Relaxed surfaces of TiV2C (Cmcm)

Miller indices refer to the conventional cell with roughly a = 3.1 Å, b = 8.8 Å, c = 6.9 Å. A slab's termination, or an adsorbate's site, needn't be the most stable one. Unless it was free, the lattice is the bulk crystal's, which may come from another functional.

A (010) slab (4 C, 4 Ti and 8 V atoms), relaxed in RPBE:
16
Lattice="3.0993 0 0 0 6.9086 0 0 0 23.2903" pbc="T T F"
C 0 5.181 7.72
V 1.55 3.888 7.978
V 1.55 6.475 7.978
Ti 0 1.727 9.133
Ti 0 5.181 9.929
V 1.55 0.403 10.767
V 1.55 3.051 10.767
C 0 1.727 11.568
C 1.55 5.181 11.722
V 0 3.857 12.523
V 0 6.505 12.523
Ti 1.55 1.727 13.361
Ti 1.55 5.181 14.157
V 0 0.434 15.312
V 0 3.021 15.312
C 1.55 1.727 15.57

A (010) slab with CO added as an adsorbate (9 C, 1 O, 8 Ti and 16 V atoms), relaxed in RPBE with the first 22 atoms held:
34
Lattice="6.1987 0 0 0 6.9086 0 0 0 23.2903" pbc="T T F"
C 0 5.181 6.47
C 3.099 5.181 6.47
V 1.55 3.888 6.728
V 4.649 3.888 6.728
V 1.55 6.475 6.728
V 4.649 6.475 6.728
Ti 0 1.727 7.883
Ti 3.099 1.727 7.883
Ti 0 5.181 8.679
Ti 3.099 5.181 8.679
V 1.55 0.403 9.517
V 4.649 0.403 9.517
V 1.55 3.051 9.517
V 4.649 3.051 9.517
C 0 1.727 10.318
C 3.099 1.727 10.318
C 1.55 5.181 10.472
C 4.649 5.181 10.472
V 0 3.857 11.273
V 3.099 3.857 11.273
V 0 6.505 11.273
V 3.099 6.505 11.273
Ti 1.536 1.72 12.106
Ti 4.638 1.732 12.113
Ti 1.562 5.167 12.924
Ti 4.692 5.17 12.984
V 3.103 0.435 14.027
V 6.148 0.361 14.08
V 3.011 2.968 14.106
V 6.166 3.052 14.108
C 1.49 1.617 14.31
C 4.628 1.715 14.334
C 6.181 5.166 14.473
O 1.028 4.451 15.028

A (010) slab with CO added as an adsorbate (9 C, 1 O, 8 Ti and 16 V atoms), relaxed in RPBE with the first 22 atoms held:
34
Lattice="6.1987 0 0 0 6.9086 0 0 0 23.2903" pbc="T T F"
C 0 5.181 6.47
C 3.099 5.181 6.47
V 1.55 3.888 6.728
V 4.649 3.888 6.728
V 1.55 6.475 6.728
V 4.649 6.475 6.728
Ti 0 1.727 7.883
Ti 3.099 1.727 7.883
Ti 0 5.181 8.679
Ti 3.099 5.181 8.679
V 1.55 0.403 9.517
V 4.649 0.403 9.517
V 1.55 3.051 9.517
V 4.649 3.051 9.517
C 0 1.727 10.318
C 3.099 1.727 10.318
C 1.55 5.181 10.472
C 4.649 5.181 10.472
V 0 3.857 11.273
V 3.099 3.857 11.273
V 0 6.505 11.273
V 3.099 6.505 11.273
Ti 1.549 1.727 12.139
Ti 4.663 1.727 12.132
Ti 1.552 5.181 12.895
Ti 4.667 5.181 12.935
V 6.197 0.397 14.122
V 3.114 0.505 14.073
V 3.114 2.949 14.073
V 6.197 3.058 14.122
C 1.519 1.727 14.399
C 4.709 1.727 14.36
C 6.004 5.181 14.431
O 1.003 5.181 15.031

A (021) slab (4 C, 4 Ti and 8 V atoms), relaxed in r2SCAN:
16
Lattice="3.0682 0 0 1.5341 8.1168 0 0 0 20.9795" pbc="T T F"
Ti 3.068 0.15 7.475
V 3.068 5.849 7.698
V 1.534 2.232 8.097
C 1.534 4.615 8.101
V 3.068 3.727 9.145
C 3.068 1.487 9.474
V 3.068 8.08 9.535
Ti 1.534 5.862 9.986
Ti 1.534 2.41 10.993
V 3.068 0.192 11.445
C 3.068 6.786 11.505
V 3.068 4.546 11.835
C 1.534 3.658 12.878
V 1.534 6.041 12.882
V 3.068 2.424 13.281
Ti 1.534 0.006 13.504

A (021) slab with H added as an adsorbate (8 C, 1 H, 8 Ti and 16 V atoms), relaxed in r2SCAN with the first 16 atoms held:
33
Lattice="6.1364 0 0 1.5341 8.1168 0 0 0 20.9795" pbc="T T F"
Ti 3.068 0.15 6.225
Ti 6.136 0.15 6.225
V 3.068 5.849 6.448
V 6.136 5.849 6.448
V 1.534 2.232 6.847
V 4.602 2.232 6.847
C 1.534 4.615 6.851
C 4.602 4.615 6.851
V 3.068 3.727 7.895
V 6.136 3.727 7.895
C 3.068 1.487 8.224
C 6.136 1.487 8.224
V 3.068 8.08 8.285
V 6.136 8.08 8.285
Ti 1.534 5.862 8.736
Ti 4.602 5.862 8.736
Ti 1.535 2.414 9.745
Ti 4.602 2.405 9.762
V 3.075 0.193 10.189
V 6.13 0.191 10.19
C 3.069 6.781 10.254
C 6.136 6.782 10.252
V 3.087 4.544 10.58
V 6.118 4.539 10.576
C 4.603 3.635 11.634
C 1.534 3.719 11.589
V 1.534 6.033 11.625
V 4.603 6.036 11.639
V 3.01 2.462 12.079
V 6.195 2.458 12.074
Ti 1.534 0.036 12.205
Ti 6.137 8.089 12.24
H 1.535 1.739 13.128

A (021) slab with H added as an adsorbate (8 C, 1 H, 8 Ti and 16 V atoms), relaxed in r2SCAN with the first 16 atoms held:
33
Lattice="6.1364 0 0 1.5341 8.1168 0 0 0 20.9795" pbc="T T F"
Ti 3.068 0.15 6.225
Ti 6.136 0.15 6.225
V 3.068 5.849 6.448
V 6.136 5.849 6.448
V 1.534 2.232 6.847
V 4.602 2.232 6.847
C 1.534 4.615 6.851
C 4.602 4.615 6.851
V 3.068 3.727 7.895
V 6.136 3.727 7.895
C 3.068 1.487 8.224
C 6.136 1.487 8.224
V 3.068 8.08 8.285
V 6.136 8.08 8.285
Ti 1.534 5.862 8.736
Ti 4.602 5.862 8.736
Ti 1.539 2.408 9.748
Ti 4.597 2.408 9.747
V 3.068 0.19 10.173
V 6.137 0.196 10.196
C 3.065 6.791 10.263
C 6.139 6.79 10.263
V 6.138 4.55 10.587
V 3.066 4.557 10.581
C 1.545 3.655 11.624
C 4.591 3.661 11.627
V 1.532 6.047 11.642
V 4.603 6.035 11.636
V 6.137 2.429 12.025
V 3.068 2.422 12.078
Ti 1.562 0.06 12.246
Ti 4.575 0.064 12.245
H 3.067 1.011 13.234

A (021) slab with N added as an adsorbate (8 C, 1 N, 8 Ti and 16 V atoms), relaxed in r2SCAN with the first 16 atoms held:
33
Lattice="6.1364 0 0 1.5341 8.1168 0 0 0 20.9795" pbc="T T F"
Ti 3.068 0.15 6.225
Ti 6.136 0.15 6.225
V 3.068 5.849 6.448
V 6.136 5.849 6.448
V 1.534 2.232 6.847
V 4.602 2.232 6.847
C 1.534 4.615 6.851
C 4.602 4.615 6.851
V 3.068 3.727 7.895
V 6.136 3.727 7.895
C 3.068 1.487 8.224
C 6.136 1.487 8.224
V 3.068 8.08 8.285
V 6.136 8.08 8.285
Ti 1.534 5.862 8.736
Ti 4.602 5.862 8.736
Ti 1.537 2.407 9.763
Ti 4.6 2.404 9.763
V 3.066 0.179 10.162
V 6.138 0.198 10.187
C 3.06 6.784 10.256
C 6.146 6.781 10.251
V 3.069 4.554 10.554
V 6.135 4.559 10.555
C 1.53 3.698 11.611
C 4.606 3.706 11.62
V 1.532 6.014 11.641
V 4.603 6.033 11.614
V 6.134 2.491 12.041
V 3.069 2.513 12.156
Ti 1.552 0.048 12.282
Ti 4.583 0.055 12.286
N 3.067 0.963 13.105

A (021) slab with N added as an adsorbate (8 C, 1 N, 8 Ti and 16 V atoms), relaxed in r2SCAN with the first 16 atoms held:
33
Lattice="6.1364 0 0 1.5341 8.1168 0 0 0 20.9795" pbc="T T F"
Ti 3.068 0.15 6.225
Ti 6.136 0.15 6.225
V 3.068 5.849 6.448
V 6.136 5.849 6.448
V 1.534 2.232 6.847
V 4.602 2.232 6.847
C 1.534 4.615 6.851
C 4.602 4.615 6.851
V 3.068 3.727 7.895
V 6.136 3.727 7.895
C 3.068 1.487 8.224
C 6.136 1.487 8.224
V 3.068 8.08 8.285
V 6.136 8.08 8.285
Ti 1.534 5.862 8.736
Ti 4.602 5.862 8.736
Ti 1.536 2.406 9.712
Ti 4.599 2.386 9.771
V 3.072 0.198 10.212
V 6.134 0.197 10.209
C 6.133 6.786 10.24
C 3.071 6.788 10.254
V 6.094 4.541 10.543
V 3.106 4.556 10.555
C 1.535 3.74 11.48
C 4.6 3.647 11.621
V 1.503 6.02 11.612
V 4.633 5.996 11.655
V 2.895 2.492 12.163
V 6.315 2.49 12.165
Ti 6.139 8.042 12.21
Ti 3.068 8.055 12.302
N 1.532 1.651 13.156

A (021) slab (8 C, 8 Ti and 16 V atoms), relaxed in HSE06+D4 with the first 16 atoms held:
32
Lattice="6.1364 0 0 1.5341 8.1168 0 0 0 20.9795" pbc="T T F"
Ti 3.068 0.15 6.225
Ti 6.136 0.15 6.225
V 3.068 5.849 6.448
V 6.136 5.849 6.448
V 1.534 2.232 6.847
V 4.602 2.232 6.847
C 1.534 4.615 6.851
C 4.602 4.615 6.851
V 3.068 3.727 7.895
V 6.136 3.727 7.895
C 3.068 1.487 8.224
C 6.136 1.487 8.224
V 3.068 8.08 8.285
V 6.136 8.08 8.285
Ti 1.534 5.862 8.736
Ti 4.602 5.862 8.736
Ti 1.534 2.412 9.727
Ti 4.603 2.412 9.727
V 3.07 0.178 10.149
V 6.138 0.178 10.149
C 3.07 6.78 10.22
C 6.138 6.78 10.22
V 3.068 4.556 10.568
V 6.136 4.556 10.568
C 1.533 3.663 11.599
C 4.601 3.663 11.599
V 1.536 6.04 11.595
V 4.604 6.04 11.595
V 3.069 2.447 11.975
V 6.138 2.447 11.975
Ti 1.536 0.029 12.184
Ti 4.604 0.029 12.184

A (021) slab with H added as an adsorbate (8 C, 1 H, 8 Ti and 16 V atoms), relaxed in HSE06+D4 with the first 16 atoms held:
33
Lattice="6.1364 0 0 1.5341 8.1168 0 0 0 20.9795" pbc="T T F"
Ti 3.068 0.15 6.225
Ti 6.136 0.15 6.225
V 3.068 5.849 6.448
V 6.136 5.849 6.448
V 1.534 2.232 6.847
V 4.602 2.232 6.847
C 1.534 4.615 6.851
C 4.602 4.615 6.851
V 3.068 3.727 7.895
V 6.136 3.727 7.895
C 3.068 1.487 8.224
C 6.136 1.487 8.224
V 3.068 8.08 8.285
V 6.136 8.08 8.285
Ti 1.534 5.862 8.736
Ti 4.602 5.862 8.736
Ti 1.535 2.417 9.729
Ti 4.602 2.407 9.747
V 3.078 0.179 10.147
V 6.129 0.177 10.146
C 3.07 6.777 10.218
C 6.136 6.777 10.218
V 6.116 4.547 10.56
V 3.09 4.552 10.563
C 4.603 3.646 11.598
C 1.535 3.739 11.553
V 1.539 6.034 11.585
V 4.602 6.035 11.604
V 2.998 2.483 12.01
V 6.208 2.478 12.002
Ti 1.535 0.045 12.14
Ti 6.14 8.085 12.169
H 1.536 1.744 13.03

A (021) slab with H added as an adsorbate (8 C, 1 H, 8 Ti and 16 V atoms), relaxed in HSE06+D4 with the first 16 atoms held:
33
Lattice="6.1364 0 0 1.5341 8.1168 0 0 0 20.9795" pbc="T T F"
Ti 3.068 0.15 6.225
Ti 6.136 0.15 6.225
V 3.068 5.849 6.448
V 6.136 5.849 6.448
V 1.534 2.232 6.847
V 4.602 2.232 6.847
C 1.534 4.615 6.851
C 4.602 4.615 6.851
V 3.068 3.727 7.895
V 6.136 3.727 7.895
C 3.068 1.487 8.224
C 6.136 1.487 8.224
V 3.068 8.08 8.285
V 6.136 8.08 8.285
Ti 1.534 5.862 8.736
Ti 4.602 5.862 8.736
Ti 1.542 2.407 9.729
Ti 4.595 2.406 9.729
V 3.069 0.179 10.127
V 6.138 0.184 10.147
C 3.067 6.79 10.227
C 6.14 6.788 10.225
V 3.067 4.576 10.561
V 6.137 4.563 10.569
C 1.547 3.665 11.59
C 4.59 3.667 11.593
V 1.536 6.044 11.606
V 4.605 6.029 11.602
V 3.066 2.442 12.027
V 6.139 2.453 11.973
Ti 1.559 0.092 12.169
Ti 4.58 0.092 12.167
H 3.069 1.014 13.144

A (021) slab with N added as an adsorbate (8 C, 1 N, 8 Ti and 16 V atoms), relaxed in HSE06+D4 with the first 16 atoms held:
33
Lattice="6.1364 0 0 1.5341 8.1168 0 0 0 20.9795" pbc="T T F"
Ti 3.068 0.15 6.225
Ti 6.136 0.15 6.225
V 3.068 5.849 6.448
V 6.136 5.849 6.448
V 1.534 2.232 6.847
V 4.602 2.232 6.847
C 1.534 4.615 6.851
C 4.602 4.615 6.851
V 3.068 3.727 7.895
V 6.136 3.727 7.895
C 3.068 1.487 8.224
C 6.136 1.487 8.224
V 3.068 8.08 8.285
V 6.136 8.08 8.285
Ti 1.534 5.862 8.736
Ti 4.602 5.862 8.736
Ti 1.535 2.413 9.741
Ti 4.604 2.409 9.744
V 3.067 0.162 10.131
V 6.138 0.186 10.128
C 3.058 6.776 10.219
C 6.149 6.772 10.213
V 3.068 4.555 10.528
V 6.136 4.564 10.529
C 1.524 3.701 11.569
C 4.612 3.717 11.58
V 1.533 6.005 11.599
V 4.603 6.017 11.569
V 6.133 2.51 11.992
V 3.073 2.508 12.07
Ti 1.534 0.018 12.205
Ti 4.599 0.027 12.206
N 3.067 0.94 12.949

A (021) slab with CO added as an adsorbate (9 C, 1 O, 8 Ti and 16 V atoms), relaxed in r2SCAN with the first 16 atoms held:
34
Lattice="6.1364 0 0 1.5341 8.1168 0 0 0 20.9795" pbc="T T F"
Ti 3.068 0.15 6.225
Ti 6.136 0.15 6.225
V 3.068 5.849 6.448
V 6.136 5.849 6.448
V 1.534 2.232 6.847
V 4.602 2.232 6.847
C 1.534 4.615 6.851
C 4.602 4.615 6.851
V 3.068 3.727 7.895
V 6.136 3.727 7.895
C 3.068 1.487 8.224
C 6.136 1.487 8.224
V 3.068 8.08 8.285
V 6.136 8.08 8.285
Ti 1.534 5.862 8.736
Ti 4.602 5.862 8.736
Ti 1.534 2.409 9.764
Ti 4.602 2.411 9.764
V 3.067 0.187 10.161
V 6.138 0.192 10.166
C 3.065 6.786 10.253
C 6.14 6.783 10.25
V 3.072 4.553 10.573
V 6.135 4.56 10.572
C 1.534 3.687 11.616
C 4.603 3.698 11.629
V 1.536 6.018 11.63
V 4.604 6.077 11.651
V 6.135 2.501 12.065
Ti 4.621 0.001 12.229
V 3.07 2.466 12.161
Ti 3.052 8.115 12.229
C 3.07 1 13.303
O 4.604 7.797 13.578

A (021) slab with CO added as an adsorbate (9 C, 1 O, 8 Ti and 16 V atoms), relaxed in r2SCAN with the first 16 atoms held:
34
Lattice="6.1364 0 0 1.5341 8.1168 0 0 0 20.9795" pbc="T T F"
Ti 3.068 0.15 6.225
Ti 6.136 0.15 6.225
V 3.068 5.849 6.448
V 6.136 5.849 6.448
V 1.534 2.232 6.847
V 4.602 2.232 6.847
C 1.534 4.615 6.851
C 4.602 4.615 6.851
V 3.068 3.727 7.895
V 6.136 3.727 7.895
C 3.068 1.487 8.224
C 6.136 1.487 8.224
V 3.068 8.08 8.285
V 6.136 8.08 8.285
Ti 1.534 5.862 8.736
Ti 4.602 5.862 8.736
Ti 1.528 2.395 9.726
Ti 4.59 2.388 9.788
V 3.094 0.192 10.211
V 6.147 0.201 10.178
C 6.151 6.799 10.248
C 3.084 6.781 10.25
V 6.091 4.556 10.526
V 3.088 4.549 10.558
C 1.506 3.73 11.495
C 4.563 3.669 11.637
V 1.507 6.01 11.61
V 4.66 6.004 11.654
V 2.839 2.514 12.247
V 6.183 2.542 12.152
Ti 3.073 8.035 12.21
Ti 4.778 0.063 12.292
C 1.506 1.692 13.353
O 0.325 1.034 13.548

A (021) slab with CO added as an adsorbate (9 C, 1 O, 8 Ti and 16 V atoms), relaxed in HSE06+D4 with the first 16 atoms held:
34
Lattice="6.1364 0 0 1.5341 8.1168 0 0 0 20.9795" pbc="T T F"
Ti 3.068 0.15 6.225
Ti 6.136 0.15 6.225
V 3.068 5.849 6.448
V 6.136 5.849 6.448
V 1.534 2.232 6.847
V 4.602 2.232 6.847
C 1.534 4.615 6.851
C 4.602 4.615 6.851
V 3.068 3.727 7.895
V 6.136 3.727 7.895
C 3.068 1.487 8.224
C 6.136 1.487 8.224
V 3.068 8.08 8.285
V 6.136 8.08 8.285
Ti 1.534 5.862 8.736
Ti 4.602 5.862 8.736
Ti 1.529 2.41 9.745
Ti 4.609 2.412 9.746
V 3.067 0.175 10.122
V 6.14 0.17 10.118
C 3.067 6.779 10.215
C 6.139 6.776 10.211
V 3.069 4.565 10.543
V 6.14 4.571 10.548
C 1.537 3.705 11.57
C 4.601 3.715 11.578
V 1.54 6.018 11.596
V 4.602 6.078 11.608
V 6.133 2.529 12.012
V 3.069 2.471 12.098
Ti 1.526 0.004 12.158
Ti 4.618 0.007 12.155
C 3.074 1.017 13.213
O 4.609 7.814 13.483

A (021) slab (6 C, 6 Ti and 12 V atoms), relaxed in RPBE:
24
Lattice="3.0993 0 0 1.5497 8.1971 0 0 0 24.7705" pbc="T T F"
Ti 3.099 0.196 7.46
V 3.099 5.904 7.706
V 1.55 2.292 8.124
C 1.55 4.667 8.132
V 3.099 3.805 9.201
V 1.55 0.014 9.522
C 3.099 1.545 9.502
Ti 1.55 5.955 10.006
Ti 1.55 2.499 11.093
V 3.099 0.25 11.432
C 3.099 6.921 11.538
V 3.099 4.604 11.881
V 1.55 6.194 12.889
C 1.55 3.877 13.232
V 3.099 2.352 13.338
Ti 1.55 0.103 13.678
Ti 3.099 4.844 14.765
V 1.55 2.588 15.249
C 3.099 1.056 15.268
V 1.55 6.994 15.57
V 1.55 0.309 16.646
C 3.099 6.132 16.639
V 1.55 4.895 17.065
Ti 3.099 2.405 17.311

A (021) slab with H added as an adsorbate (12 C, 1 H, 12 Ti and 24 V atoms), relaxed in RPBE with the first 24 atoms held:
49
Lattice="6.1987 0 0 1.5497 8.1971 0 0 0 24.7705" pbc="T T F"
Ti 3.099 0.196 6.21
Ti 6.199 0.196 6.21
V 3.099 5.904 6.456
V 6.199 5.904 6.456
V 1.55 2.292 6.874
V 4.649 2.292 6.874
C 1.55 4.667 6.882
C 4.649 4.667 6.882
V 3.099 3.805 7.951
V 6.199 3.805 7.951
V 1.55 0.014 8.272
V 4.649 0.014 8.272
C 3.099 1.545 8.252
C 6.199 1.545 8.252
Ti 1.55 5.955 8.756
Ti 4.649 5.955 8.756
Ti 1.55 2.499 9.843
Ti 4.649 2.499 9.843
V 3.099 0.25 10.182
V 6.199 0.25 10.182
C 3.099 6.921 10.288
C 6.199 6.921 10.288
V 3.099 4.604 10.631
V 6.199 4.604 10.631
V 1.549 6.192 11.64
V 4.651 6.192 11.64
C 1.549 3.88 11.985
C 4.65 3.88 11.985
V 3.098 2.352 12.083
V 6.199 2.352 12.091
Ti 1.551 0.1 12.422
Ti 4.648 0.106 12.423
Ti 3.1 4.85 13.516
Ti 6.199 4.837 13.532
C 3.099 1.051 14.017
C 6.199 1.052 14.015
V 1.545 2.585 13.993
V 4.654 2.587 13.992
V 1.529 6.987 14.312
V 4.668 6.989 14.315
V 1.547 0.3 15.385
V 4.652 0.301 15.399
C 6.199 6.103 15.393
C 3.099 6.189 15.351
V 1.61 4.924 15.856
V 4.587 4.926 15.86
Ti 3.1 2.442 16.012
Ti 6.198 2.364 16.046
H 3.1 4.187 16.923

A (021) slab with H added as an adsorbate (12 C, 1 H, 12 Ti and 24 V atoms), relaxed in RPBE with the first 24 atoms held:
49
Lattice="6.1987 0 0 1.5497 8.1971 0 0 0 24.7705" pbc="T T F"
Ti 3.099 0.196 6.21
Ti 6.199 0.196 6.21
V 3.099 5.904 6.456
V 6.199 5.904 6.456
V 1.55 2.292 6.874
V 4.649 2.292 6.874
C 1.55 4.667 6.882
C 4.649 4.667 6.882
V 3.099 3.805 7.951
V 6.199 3.805 7.951
V 1.55 0.014 8.272
V 4.649 0.014 8.272
C 3.099 1.545 8.252
C 6.199 1.545 8.252
Ti 1.55 5.955 8.756
Ti 4.649 5.955 8.756
Ti 1.55 2.499 9.843
Ti 4.649 2.499 9.843
V 3.099 0.25 10.182
V 6.199 0.25 10.182
C 3.099 6.921 10.288
C 6.199 6.921 10.288
V 3.099 4.604 10.631
V 6.199 4.604 10.631
V 1.55 6.192 11.642
V 4.649 6.192 11.639
C 1.55 3.879 11.987
C 4.649 3.875 11.985
V 3.1 2.349 12.084
V 6.197 2.348 12.082
Ti 1.551 0.094 12.425
Ti 4.648 0.1 12.428
Ti 3.095 4.842 13.52
Ti 6.203 4.841 13.52
C 3.102 1.058 14.025
C 6.196 1.06 14.024
V 1.549 2.583 13.971
V 4.65 2.588 13.998
V 1.547 7.001 14.319
V 4.65 6.996 14.325
V 1.551 0.308 15.397
V 4.648 0.318 15.402
C 3.087 6.131 15.389
C 6.21 6.126 15.385
V 4.649 4.901 15.812
V 1.549 4.884 15.862
Ti 3.065 2.466 16.054
Ti 6.234 2.465 16.053
H 1.549 3.456 17.044

A (021) slab with N added as an adsorbate (12 C, 1 N, 12 Ti and 24 V atoms), relaxed in RPBE with the first 24 atoms held:
49
Lattice="6.1987 0 0 1.5497 8.1971 0 0 0 24.7705" pbc="T T F"
Ti 3.099 0.196 6.21
Ti 6.199 0.196 6.21
V 3.099 5.904 6.456
V 6.199 5.904 6.456
V 1.55 2.292 6.874
V 4.649 2.292 6.874
C 1.55 4.667 6.882
C 4.649 4.667 6.882
V 3.099 3.805 7.951
V 6.199 3.805 7.951
V 1.55 0.014 8.272
V 4.649 0.014 8.272
C 3.099 1.545 8.252
C 6.199 1.545 8.252
Ti 1.55 5.955 8.756
Ti 4.649 5.955 8.756
Ti 1.55 2.499 9.843
Ti 4.649 2.499 9.843
V 3.099 0.25 10.182
V 6.199 0.25 10.182
C 3.099 6.921 10.288
C 6.199 6.921 10.288
V 3.099 4.604 10.631
V 6.199 4.604 10.631
V 1.55 6.193 11.637
V 4.649 6.191 11.646
C 1.55 3.883 11.992
C 4.649 3.89 11.991
V 3.103 2.356 12.09
V 6.195 2.358 12.093
Ti 1.547 0.107 12.409
Ti 4.651 0.103 12.409
Ti 3.102 4.845 13.535
Ti 6.196 4.844 13.535
C 3.092 1.059 14.011
C 6.206 1.055 14.002
V 1.551 2.597 13.99
V 4.647 2.581 13.964
V 1.548 7.015 14.29
V 4.648 7.009 14.288
V 1.545 0.296 15.395
V 4.651 0.313 15.368
C 3.098 6.176 15.368
C 6.198 6.185 15.376
V 1.546 4.961 15.815
V 4.651 4.985 15.947
Ti 3.128 2.49 16.093
Ti 6.169 2.496 16.098
N 4.647 3.42 16.928

A (021) slab with N added as an adsorbate (12 C, 1 N, 12 Ti and 24 V atoms), relaxed in RPBE with the first 24 atoms held:
49
Lattice="6.1987 0 0 1.5497 8.1971 0 0 0 24.7705" pbc="T T F"
Ti 3.099 0.196 6.21
Ti 6.199 0.196 6.21
V 3.099 5.904 6.456
V 6.199 5.904 6.456
V 1.55 2.292 6.874
V 4.649 2.292 6.874
C 1.55 4.667 6.882
C 4.649 4.667 6.882
V 3.099 3.805 7.951
V 6.199 3.805 7.951
V 1.55 0.014 8.272
V 4.649 0.014 8.272
C 3.099 1.545 8.252
C 6.199 1.545 8.252
Ti 1.55 5.955 8.756
Ti 4.649 5.955 8.756
Ti 1.55 2.499 9.843
Ti 4.649 2.499 9.843
V 3.099 0.25 10.182
V 6.199 0.25 10.182
C 3.099 6.921 10.288
C 6.199 6.921 10.288
V 3.099 4.604 10.631
V 6.199 4.604 10.631
V 1.543 6.193 11.641
V 4.657 6.195 11.645
C 1.547 3.882 11.989
C 4.652 3.884 11.992
V 3.099 2.361 12.094
V 6.199 2.356 12.09
Ti 1.554 0.108 12.412
Ti 4.647 0.121 12.413
Ti 6.196 4.824 13.544
Ti 3.102 4.85 13.479
C 3.102 1.067 14.012
C 6.197 1.065 14.003
V 1.545 2.599 14.008
V 4.656 2.601 14.012
V 1.509 7.001 14.275
V 4.689 7.014 14.284
C 3.101 6.224 15.242
V 1.526 0.299 15.369
V 4.674 0.275 15.412
C 6.198 6.118 15.376
V 1.735 4.966 15.943
V 4.469 4.967 15.942
Ti 6.199 2.326 16.019
Ti 3.102 2.378 16.12
N 3.099 4.114 16.961

A (021) slab with CO added as an adsorbate (13 C, 1 O, 12 Ti and 24 V atoms), relaxed in RPBE with the first 24 atoms held:
50
Lattice="6.1987 0 0 1.5497 8.1971 0 0 0 24.7705" pbc="T T F"
Ti 3.099 0.196 6.21
Ti 6.199 0.196 6.21
V 3.099 5.904 6.456
V 6.199 5.904 6.456
V 1.55 2.292 6.874
V 4.649 2.292 6.874
C 1.55 4.667 6.882
C 4.649 4.667 6.882
V 3.099 3.805 7.951
V 6.199 3.805 7.951
V 1.55 0.014 8.272
V 4.649 0.014 8.272
C 3.099 1.545 8.252
C 6.199 1.545 8.252
Ti 1.55 5.955 8.756
Ti 4.649 5.955 8.756
Ti 1.55 2.499 9.843
Ti 4.649 2.499 9.843
V 3.099 0.25 10.182
V 6.199 0.25 10.182
C 3.099 6.921 10.288
C 6.199 6.921 10.288
V 3.099 4.604 10.631
V 6.199 4.604 10.631
V 1.55 6.19 11.647
V 4.649 6.193 11.638
C 1.55 3.882 11.987
C 4.649 3.879 11.987
V 3.096 2.352 12.084
V 6.202 2.35 12.081
Ti 1.551 0.101 12.423
Ti 4.647 0.104 12.414
Ti 3.098 4.841 13.53
Ti 6.2 4.838 13.528
C 3.103 1.061 14.016
C 6.194 1.064 14.022
V 1.548 2.583 13.972
V 4.651 2.592 13.978
V 1.551 7.001 14.294
V 4.648 7.006 14.298
V 1.552 0.314 15.393
V 4.648 0.286 15.389
C 3.098 6.165 15.376
C 6.199 6.156 15.365
V 4.648 4.962 15.833
V 1.551 4.936 15.935
Ti 3.101 2.406 16.062
Ti 6.197 2.401 16.062
C 1.549 3.498 17.136
O 1.55 2.211 17.518

A (021) slab with CO added as an adsorbate (13 C, 1 O, 12 Ti and 24 V atoms), relaxed in RPBE with the first 24 atoms held:
50
Lattice="6.1987 0 0 1.5497 8.1971 0 0 0 24.7705" pbc="T T F"
Ti 3.099 0.196 6.21
Ti 6.199 0.196 6.21
V 3.099 5.904 6.456
V 6.199 5.904 6.456
V 1.55 2.292 6.874
V 4.649 2.292 6.874
C 1.55 4.667 6.882
C 4.649 4.667 6.882
V 3.099 3.805 7.951
V 6.199 3.805 7.951
V 1.55 0.014 8.272
V 4.649 0.014 8.272
C 3.099 1.545 8.252
C 6.199 1.545 8.252
Ti 1.55 5.955 8.756
Ti 4.649 5.955 8.756
Ti 1.55 2.499 9.843
Ti 4.649 2.499 9.843
V 3.099 0.25 10.182
V 6.199 0.25 10.182
C 3.099 6.921 10.288
C 6.199 6.921 10.288
V 3.099 4.604 10.631
V 6.199 4.604 10.631
V 1.546 6.19 11.648
V 4.653 6.192 11.643
C 1.548 3.886 11.995
C 4.652 3.888 11.994
V 3.092 2.36 12.089
V 6.2 2.354 12.083
Ti 1.55 0.11 12.412
Ti 4.646 0.117 12.407
Ti 3.108 4.842 13.494
Ti 6.2 4.824 13.555
C 3.084 1.065 14.011
C 6.181 1.07 14.001
V 1.521 2.594 13.998
V 4.643 2.603 13.981
V 1.521 7.005 14.275
V 4.688 7.018 14.274
C 3.124 6.213 15.255
V 1.504 0.299 15.372
V 4.666 0.277 15.399
C 6.218 6.132 15.392
V 4.583 5.001 15.942
Ti 3.093 2.359 16.017
V 1.755 4.995 16.02
Ti 6.079 2.46 16.063
C 3.059 4.175 17.163
O 4.216 3.536 17.458

A (021) slab with O added as an adsorbate (12 C, 1 O, 12 Ti and 24 V atoms), relaxed in RPBE with the first 24 atoms held:
49
Lattice="6.1987 0 0 1.5497 8.1971 0 0 0 24.7705" pbc="T T F"
Ti 3.099 0.196 6.21
Ti 6.199 0.196 6.21
V 3.099 5.904 6.456
V 6.199 5.904 6.456
V 1.55 2.292 6.874
V 4.649 2.292 6.874
C 1.55 4.667 6.882
C 4.649 4.667 6.882
V 3.099 3.805 7.951
V 6.199 3.805 7.951
V 1.55 0.014 8.272
V 4.649 0.014 8.272
C 3.099 1.545 8.252
C 6.199 1.545 8.252
Ti 1.55 5.955 8.756
Ti 4.649 5.955 8.756
Ti 1.55 2.499 9.843
Ti 4.649 2.499 9.843
V 3.099 0.25 10.182
V 6.199 0.25 10.182
C 3.099 6.921 10.288
C 6.199 6.921 10.288
V 3.099 4.604 10.631
V 6.199 4.604 10.631
V 1.55 6.192 11.641
V 4.649 6.194 11.638
C 1.55 3.889 11.993
C 4.649 3.882 11.995
V 3.099 2.356 12.089
V 6.199 2.356 12.087
Ti 1.552 0.101 12.411
Ti 4.647 0.104 12.416
Ti 3.099 4.846 13.532
Ti 6.2 4.846 13.534
C 3.102 1.058 14
C 6.196 1.06 14.007
V 1.549 2.588 13.955
V 4.65 2.591 14.001
V 1.548 7.013 14.307
V 4.65 7.016 14.307
V 1.552 0.331 15.368
V 4.646 0.321 15.4
C 3.084 6.176 15.389
C 6.213 6.167 15.384
V 4.646 4.934 15.781
V 1.551 4.97 15.932
Ti 3.029 2.561 16.103
Ti 6.272 2.559 16.1
O 1.55 3.389 17.108
